Relaxed surfaces of LiNbO2 (P63/mmc)

Miller indices refer to the conventional cell with roughly a = 2.9 Å, c = 10.4 Å. A slab's termination, or an adsorbate's site, needn't be the most stable one. Unless it was free, the lattice is the bulk crystal's, which may come from another functional.

A (11-20) slab (16 Li, 16 Nb and 32 O atoms), relaxed in r2SCAN:
64
Lattice="5.0151 0 0 0 10.4086 0 0 0 24.9141" pbc="T T F"
O 1.605 1.227 7.408
O 1.605 3.977 7.408
O 3.41 6.432 7.408
O 3.41 9.181 7.408
Nb 2.975 2.602 7.485
Nb 2.04 7.806 7.485
Li 0 0 7.573
Li 0 5.204 7.573
Li 2.508 0 8.742
Nb 0.65 2.602 8.745
Li 2.508 5.204 8.742
Nb 4.365 7.806 8.745
O 4.047 1.295 8.817
O 4.047 3.91 8.817
O 0.968 6.499 8.817
O 0.968 9.114 8.817
Li 0 0 10.349
O 1.543 1.291 10.269
Nb 3.225 2.602 10.285
O 1.543 3.913 10.269
Li 0 5.204 10.349
O 3.472 6.495 10.269
Nb 1.791 7.806 10.285
O 3.472 9.118 10.269
Li 2.508 0 11.686
O 4.076 1.285 11.731
Nb 0.726 2.602 11.718
O 4.076 3.919 11.731
Li 2.508 5.204 11.686
O 0.939 6.49 11.731
Nb 4.289 7.806 11.718
O 0.939 9.123 11.731
Li 0 0 13.228
O 1.568 1.285 13.183
Nb 3.233 2.602 13.196
O 1.568 3.919 13.183
Li 0 5.204 13.228
O 3.447 6.49 13.183
Nb 1.782 7.806 13.196
O 3.447 9.123 13.183
Li 2.508 0 14.565
O 4.051 1.291 14.645
Nb 0.717 2.602 14.629
O 4.051 3.913 14.645
Li 2.508 5.204 14.565
O 0.964 6.495 14.645
Nb 4.298 7.806 14.629
O 0.964 9.118 14.645
O 1.539 1.295 16.097
O 1.539 3.91 16.097
O 3.476 6.499 16.097
O 3.476 9.114 16.097
Li 0 0 16.172
Nb 3.158 2.602 16.169
Li 0 5.204 16.172
Nb 1.857 7.806 16.169
Li 2.508 0 17.341
Li 2.508 5.204 17.341
Nb 0.467 2.602 17.429
Nb 4.548 7.806 17.429
O 4.113 1.227 17.507
O 4.113 3.977 17.507
O 0.902 6.432 17.507
O 0.902 9.181 17.507

A (11-20) slab (24 Li, 24 Nb and 48 O atoms), relaxed in r2SCAN with the first 32 atoms held:
96
Lattice="5.0151 0 0 0 10.4086 0 0 0 30.705" pbc="T T F"
Li 0 0 13.181
O 1.672 1.285 13.181
Nb 3.343 2.602 13.181
O 1.672 3.92 13.181
Li 0 5.204 13.181
O 3.343 6.489 13.181
Nb 1.672 7.806 13.181
O 3.343 9.124 13.181
Li 2.508 0 14.629
O 4.179 1.285 14.629
Nb 0.836 2.602 14.629
O 4.179 3.92 14.629
Li 2.508 5.204 14.629
O 0.836 6.489 14.629
Nb 4.179 7.806 14.629
O 0.836 9.124 14.629
Li 0 0 16.076
O 1.672 1.285 16.076
Nb 3.343 2.602 16.076
O 1.672 3.92 16.076
Li 0 5.204 16.076
O 3.343 6.489 16.076
Nb 1.672 7.806 16.076
O 3.343 9.124 16.076
Li 2.508 0 17.524
O 4.179 1.285 17.524
Nb 0.836 2.602 17.524
O 4.179 3.92 17.524
Li 2.508 5.204 17.524
O 0.836 6.489 17.524
Nb 4.179 7.806 17.524
O 0.836 9.124 17.524
O 1.638 1.229 7.407
O 1.638 3.976 7.407
O 3.377 6.433 7.407
O 3.377 9.18 7.407
Nb 3.01 2.602 7.484
Nb 2.005 7.806 7.484
Li 0 0 7.574
Li 0 5.204 7.574
Nb 0.696 2.602 8.744
Nb 4.319 7.806 8.744
Li 2.508 0 8.765
O 4.09 1.292 8.814
O 4.09 3.912 8.814
Li 2.508 5.204 8.765
O 0.925 6.496 8.814
O 0.925 9.117 8.814
Li 0 0 10.337
O 1.597 1.289 10.264
Nb 3.283 2.602 10.28
O 1.597 3.916 10.264
Li 0 5.204 10.337
O 3.418 6.493 10.264
Nb 1.732 7.806 10.28
O 3.418 9.12 10.264
Li 2.508 0 11.721
O 4.152 1.28 11.723
Nb 0.807 2.602 11.715
O 4.152 3.924 11.723
Li 2.508 5.204 11.721
O 0.863 6.485 11.723
Nb 4.208 7.806 11.715
O 0.863 9.128 11.723
Li 0 0 18.984
O 1.644 1.28 18.982
Nb 3.315 2.602 18.99
O 1.644 3.924 18.982
Li 0 5.204 18.984
O 3.371 6.485 18.982
Nb 1.7 7.806 18.99
O 3.371 9.128 18.982
Li 2.508 0 20.368
O 4.105 1.289 20.441
Nb 0.776 2.602 20.425
O 4.105 3.916 20.441
Li 2.508 5.204 20.368
O 0.91 6.493 20.441
Nb 4.239 7.806 20.425
O 0.91 9.12 20.441
Li 0 0 21.94
O 1.582 1.292 21.891
O 1.582 3.912 21.891
Li 0 5.204 21.94
O 3.433 6.496 21.891
O 3.433 9.117 21.891
Nb 3.203 2.602 21.961
Nb 1.812 7.806 21.961
Li 2.508 0 23.131
Li 2.508 5.204 23.131
Nb 0.503 2.602 23.221
Nb 4.513 7.806 23.221
O 4.145 1.229 23.298
O 4.145 3.976 23.298
O 0.87 6.433 23.298
O 0.87 9.18 23.298
